Relaxed structures: F-43m AlP(100) on P42/nmc HfO2(001)

4 cells of AlP(100) on 5 of HfO2(001), with [011] along [120]; the film is strained by +3.1% and +3.1% in the plane and −3.1% along its normal. The learned potential PET-MAD placed the film on the substrate, for up to three pairs of terminations. DFT then relaxed up to 6 Å on each side of the interface, with the rest of the substrate held and the rest of the film rigid, and the same atoms of each slab alone.

The interface (28 Al, 35 Hf, 70 O and 28 P atoms), relaxed in r2SCAN+rVV10:
161
Lattice="3.5642 7.1284 0 -7.1284 3.5642 0 0 0 50.4" pbc="T T F"
O -5.373 3.572 7.361
O -1.809 3.572 7.361
O 1.755 3.572 7.361
O -1.809 7.136 7.361
O 1.755 7.136 7.361
Hf -1.805 1.789 8.305
Hf -5.369 5.354 8.305
Hf -1.805 5.354 8.305
Hf 1.76 5.354 8.305
Hf -1.805 8.918 8.305
O -0.022 1.791 9.239
O -3.586 5.355 9.239
O -0.022 5.355 9.239
O -3.586 8.92 9.239
O -0.022 8.92 9.239
O -5.367 3.571 9.97
O -1.803 3.571 9.97
O 1.761 3.571 9.97
O -1.803 7.135 9.97
O 1.761 7.135 9.97
Hf -3.588 3.565 10.943
Hf -0.024 3.565 10.943
Hf -3.588 7.129 10.943
Hf -0.024 7.129 10.943
Hf 3.541 7.129 10.943
O -0.004 1.783 11.942
O -3.569 5.347 11.942
O -0.004 5.347 11.942
O -3.569 8.911 11.942
O -0.004 8.911 11.942
O -5.345 3.564 12.54
O -1.78 3.564 12.54
O -5.345 7.129 12.54
O -1.78 7.129 12.54
O 1.784 7.129 12.54
Hf -1.782 1.782 13.553
Hf -5.346 5.346 13.553
Hf -1.782 5.346 13.553
Hf 1.782 5.346 13.553
Hf -1.782 8.911 13.553
O -3.564 1.782 14.591
O 0 1.782 14.591
O -3.564 5.346 14.591
O 0 5.346 14.591
O -3.564 8.911 14.591
O -5.346 3.564 15.091
O -1.782 3.564 15.091
O 1.782 3.564 15.091
O -1.782 7.128 15.091
O 1.782 7.128 15.091
Hf 0 0 16.129
Hf -3.564 3.564 16.129
Hf 0 3.564 16.129
Hf -3.564 7.128 16.129
Hf 0 7.128 16.129
O -3.564 1.782 17.168
O 0 1.782 17.168
O -3.564 5.346 17.168
O 0 5.346 17.168
O -3.564 8.911 17.168
O -5.346 3.564 17.667
O -1.782 3.564 17.667
O 1.782 3.564 17.667
O -1.782 7.128 17.667
O 1.782 7.128 17.667
Hf -1.782 1.782 18.706
Hf -5.346 5.346 18.706
Hf -1.782 5.346 18.706
Hf 1.782 5.346 18.706
Hf -1.782 8.911 18.706
O -0.004 1.856 19.721
O -3.566 5.401 19.725
O -0.003 5.383 19.706
O -3.549 8.924 19.726
O 0 8.896 19.711
O -5.338 3.582 20.245
O 1.827 7.156 20.232
O -1.802 3.59 20.339
O 1.795 3.632 20.355
O -1.77 7.167 20.393
Hf 0.086 7.212 21.248
Hf -0.014 3.548 21.319
Hf -7.102 3.596 21.317
Hf -3.619 3.57 21.297
Hf -3.552 7.122 21.377
O -3.409 1.819 22.244
O 0.354 1.798 22.22
O -3.541 5.304 22.307
O -0.014 5.409 22.259
O -3.612 8.946 22.317
O 1.875 7.286 22.824
O -5.339 3.491 22.937
O -1.457 3.492 23.141
O -5.267 7.144 23.097
O -1.98 7.188 23.244
Hf 1.725 5.477 23.732
Hf -5.295 5.319 23.894
Hf -1.544 5.334 23.99
Hf -1.989 1.77 24.075
Hf -2.013 9.005 24.113
O -3.777 2.08 24.716
O 0.172 6.016 24.722
O 0.068 1.427 24.844
O -3.439 4.974 24.801
O -3.898 9.4 24.954
Al -0.219 0.142 26.116
Al -3.182 5.136 26.556
P -0.986 4.548 26.749
P 1.315 8.032 26.836
P -4.753 6.668 27.013
P -5.522 2.785 27.074
Al 0.13 6.35 28.083
Al -1.678 2.763 28.208
Al -3.369 8.248 28.259
Al -5.247 4.729 28.441
P 1.912 5.555 29.544
P -1.588 7.282 29.538
P -3.381 3.77 29.63
P 0.071 2.011 29.673
Al 1.053 3.79 30.927
Al -2.491 5.549 30.931
Al 2.786 7.306 30.931
Al -0.745 9.09 30.908
P -0.741 4.651 32.252
P -4.305 6.434 32.252
P 1.041 8.216 32.252
P -2.523 9.998 32.252
Al -1.632 2.869 33.576
Al -5.196 4.651 33.576
Al 0.15 6.434 33.576
Al -3.414 8.216 33.576
P 0.15 1.978 34.899
P -3.414 3.76 34.899
P 1.932 5.543 34.899
P -1.632 7.325 34.899
Al 1.041 3.76 36.222
Al -2.523 5.543 36.222
Al 2.823 7.325 36.222
Al -0.741 9.107 36.222
P -0.741 4.651 37.545
P -4.305 6.434 37.545
P 1.041 8.216 37.545
P -2.523 9.998 37.545
Al -1.639 2.873 38.88
Al -5.202 4.653 38.855
Al 0.145 6.435 38.855
Al -3.421 8.219 38.88
P 0.161 1.973 40.189
P -3.436 3.772 40.191
P 1.91 5.554 40.191
P -1.621 7.32 40.189
Al 1.034 3.764 41.541
Al -2.531 5.547 41.54
Al 2.815 7.33 41.54
Al -0.748 9.11 41.541
Al -5.202 4.653 42.724
Al 0.144 6.435 42.724
P -2.444 1.265 42.895
P -0.838 4.481 42.892
P -4.226 6.611 42.895
P -2.62 9.827 42.892

The strained slab of F-43m AlP(100) alone (28 Al and 28 P atoms), relaxed in r2SCAN+rVV10:
56
Lattice="3.5642 7.1284 0 -7.1284 3.5642 0 0 0 30.24" pbc="T T F"
P -0.507 4.601 7.087
P -4.443 6.569 7.087
Al 2.871 7.367 7.074
P 0.9 8.353 7.088
P -2.287 9.946 7.088
Al -2.474 5.585 7.24
Al -1.569 2.907 8.464
Al -5.163 4.704 8.464
Al 0.211 6.466 8.464
Al -3.384 8.264 8.464
P 0.192 2.013 9.831
P -3.362 3.815 9.807
P 1.983 5.594 9.832
P -1.591 7.357 9.806
Al 1.088 3.803 11.143
Al -0.694 9.15 11.134
Al -2.476 5.586 11.153
Al 2.87 7.368 11.158
P -0.694 4.694 12.475
P -4.258 6.476 12.475
P 1.088 8.258 12.475
P -2.476 10.041 12.475
Al -1.585 2.912 13.798
Al -5.149 4.694 13.798
Al 0.197 6.476 13.798
Al -3.367 8.258 13.798
P 0.197 2.021 15.121
P -3.367 3.803 15.121
P 1.979 5.585 15.121
P -1.585 7.367 15.121
Al 1.088 3.803 16.444
Al -2.476 5.585 16.444
Al 2.87 7.367 16.444
Al -0.694 9.149 16.444
P -0.694 4.694 17.767
P -4.258 6.476 17.767
P 1.088 8.258 17.767
P -2.476 10.041 17.767
Al -1.592 2.916 19.102
Al -5.155 4.696 19.077
Al 0.192 6.478 19.077
Al -3.374 8.262 19.102
P 0.208 2.016 20.411
P -3.389 3.815 20.414
P 1.957 5.597 20.414
P -1.574 7.362 20.411
Al 1.081 3.806 21.763
Al -2.485 5.59 21.762
Al 2.862 7.372 21.762
Al -0.701 9.153 21.763
Al -5.155 4.696 22.946
Al 0.191 6.478 22.946
P -2.397 1.308 23.117
P -0.791 4.523 23.114
P -4.179 6.654 23.117
P -2.573 9.87 23.114

The interface (28 Al, 35 Hf, 70 O and 28 P atoms), relaxed in r2SCAN+rVV10:
161
Lattice="3.5642 7.1284 0 -7.1284 3.5642 0 0 0 50.4" pbc="T T F"
O -5.373 3.572 6.857
O -1.809 3.572 6.857
O 1.755 3.572 6.857
O -1.809 7.136 6.857
O 1.755 7.136 6.857
Hf -1.805 1.789 7.801
Hf -5.369 5.354 7.801
Hf -1.805 5.354 7.801
Hf 1.76 5.354 7.801
Hf -1.805 8.918 7.801
O -0.022 1.791 8.734
O -3.586 5.355 8.734
O -0.022 5.355 8.734
O -3.586 8.92 8.734
O -0.022 8.92 8.734
O -5.367 3.571 9.466
O -1.803 3.571 9.466
O 1.761 3.571 9.466
O -1.803 7.135 9.466
O 1.761 7.135 9.466
Hf -3.588 3.565 10.439
Hf -0.024 3.565 10.439
Hf -3.588 7.129 10.439
Hf -0.024 7.129 10.439
Hf 3.541 7.129 10.439
O -0.004 1.783 11.438
O -3.569 5.347 11.438
O -0.004 5.347 11.438
O -3.569 8.911 11.438
O -0.004 8.911 11.438
O -5.345 3.564 12.035
O -1.78 3.564 12.035
O -5.345 7.129 12.035
O -1.78 7.129 12.035
O 1.784 7.129 12.035
Hf -1.782 1.782 13.049
Hf -5.346 5.346 13.049
Hf -1.782 5.346 13.049
Hf 1.782 5.346 13.049
Hf -1.782 8.911 13.049
O -3.564 1.782 14.087
O 0 1.782 14.087
O -3.564 5.346 14.087
O 0 5.346 14.087
O -3.564 8.911 14.087
O -5.346 3.564 14.587
O -1.782 3.564 14.587
O 1.782 3.564 14.587
O -1.782 7.128 14.587
O 1.782 7.128 14.587
Hf 0 0 15.625
Hf -3.564 3.564 15.625
Hf 0 3.564 15.625
Hf -3.564 7.128 15.625
Hf 0 7.128 15.625
O -3.564 1.782 16.663
O 0 1.782 16.663
O -3.564 5.346 16.663
O 0 5.346 16.663
O -3.564 8.911 16.663
O -5.346 3.564 17.163
O -1.782 3.564 17.163
O 1.782 3.564 17.163
O -1.782 7.128 17.163
O 1.782 7.128 17.163
Hf -1.782 1.782 18.201
Hf -5.346 5.346 18.201
Hf -1.782 5.346 18.201
Hf 1.782 5.346 18.201
Hf -1.782 8.911 18.201
O -3.574 1.815 19.241
O -0.009 1.776 19.23
O 0 5.215 19.173
O -3.561 5.371 19.247
O -3.558 8.91 19.248
O -5.309 7.115 19.709
O 1.748 7.125 19.687
O -5.339 3.563 19.807
O -1.788 3.565 19.839
O -1.735 7.156 19.829
Hf 3.499 7.128 20.72
Hf -3.574 7.162 20.734
Hf -3.579 3.591 20.825
Hf 0.029 3.564 20.799
Hf 0.058 7.362 20.883
O 0.089 5.452 21.716
O 0.249 1.685 21.769
O -3.175 1.946 21.802
O -3.512 8.938 21.83
O -3.297 5.406 21.853
O -5.269 7.096 22.228
O 1.864 7.175 22.227
O -5.1 3.545 22.596
O -1.228 3.558 22.593
O -1.54 7.375 22.602
Hf 1.75 5.364 23.212
Hf -1.466 5.444 23.324
Hf -1.198 1.668 23.402
Hf -4.858 5.427 23.403
Hf -2.174 9.04 23.627
O -3.079 4.841 24.422
O 0.177 5.485 24.369
O 3.153 6.664 24.361
O 0.553 2.034 24.533
O -2.644 1.867 24.614
P -4.152 7.486 24.991
P -4.011 2.252 25.484
Al 1.018 2.852 26.075
Al 2.798 6.027 26.077
Al -2.616 5.067 26.197
Al -1.196 7.335 26.383
P -0.919 3.569 27.239
P 1.009 6.953 27.352
P -4.564 5.337 27.512
P -2.654 8.917 27.573
Al -1.736 1.71 28.62
Al 0.048 5.244 28.711
Al -5.294 3.517 28.849
Al -3.608 7.115 28.807
P -1.755 6.18 30.035
P 0 0.86 30.073
P -3.473 2.595 30.057
P 1.762 4.404 30.131
Al 0.91 2.619 31.404
Al -2.654 4.401 31.404
Al 2.692 6.183 31.404
Al -0.872 7.965 31.404
P -0.872 3.51 32.727
P -4.436 5.292 32.727
P 0.91 7.074 32.727
P -2.654 8.856 32.727
Al -1.763 1.728 34.05
Al -5.327 3.51 34.05
Al 0.019 5.292 34.05
Al -3.545 7.074 34.05
P 0.019 0.837 35.373
P -3.545 2.619 35.373
P 1.801 4.401 35.373
P -1.763 6.183 35.373
Al 0.91 2.619 36.696
Al -2.654 4.401 36.696
Al 2.692 6.183 36.696
Al -0.872 7.965 36.696
P -0.872 3.513 38.038
P -4.436 5.291 37.991
P 0.91 7.073 37.991
P -2.654 8.859 38.038
Al -1.784 1.699 39.325
Al -5.314 3.546 39.332
Al 0.032 5.328 39.332
Al -3.566 7.046 39.325
P 0.012 0.843 40.664
P -3.547 2.618 40.665
P 1.8 4.4 40.665
P -1.77 6.189 40.664
Al 0.424 2.861 41.877
Al -2.188 4.168 41.873
Al -1.358 8.208 41.877
Al -3.97 9.514 41.873
P -0.856 3.573 43.547
P -2.638 8.919 43.547

The strained slab of F-43m AlP(100) alone (28 Al and 28 P atoms), relaxed in r2SCAN+rVV10:
56
Lattice="3.5642 7.1284 0 -7.1284 3.5642 0 0 0 32" pbc="T T F"
P -3.613 2.618 6.491
P 1.733 4.4 6.492
Al 1.121 3.073 8.14
Al -2.918 3.904 8.139
Al 2.428 5.686 8.14
Al -0.661 8.419 8.139
P -0.901 3.483 9.361
P -4.46 5.274 9.361
P 0.886 7.056 9.361
P -2.682 8.829 9.361
Al -1.77 1.696 10.71
Al -5.377 3.499 10.701
Al -0.03 5.281 10.701
Al -3.553 7.042 10.71
P -0.008 0.813 12.043
P -3.576 2.597 12.02
P 1.771 4.379 12.02
P -1.79 6.159 12.043
Al 0.882 2.595 13.355
Al -2.682 4.377 13.355
Al 2.664 6.159 13.355
Al -0.9 7.941 13.355
P -0.9 3.486 14.678
P -4.464 5.268 14.678
P 0.882 7.05 14.678
P -2.682 8.832 14.678
Al -1.791 1.704 16.001
Al -5.355 3.486 16.001
Al -0.009 5.268 16.001
Al -3.573 7.05 16.001
P -0.009 0.812 17.324
P -3.573 2.595 17.324
P 1.773 4.377 17.324
P -1.791 6.159 17.324
Al 0.882 2.595 18.648
Al -2.682 4.377 18.648
Al 2.664 6.159 18.648
Al -0.9 7.941 18.648
P -4.464 5.266 19.942
P 0.882 7.049 19.942
P -0.9 3.489 19.989
P -2.682 8.835 19.989
Al -1.812 1.675 21.276
Al -5.342 3.521 21.284
Al 0.005 5.303 21.284
Al -3.594 7.022 21.276
P -0.016 0.819 22.616
P -3.575 2.594 22.617
P 1.772 4.376 22.617
P -1.798 6.165 22.616
Al 0.396 2.837 23.828
Al -2.216 4.143 23.824
Al -1.386 8.183 23.828
Al -3.998 9.49 23.824
P -0.884 3.549 25.498
P -2.666 8.895 25.498
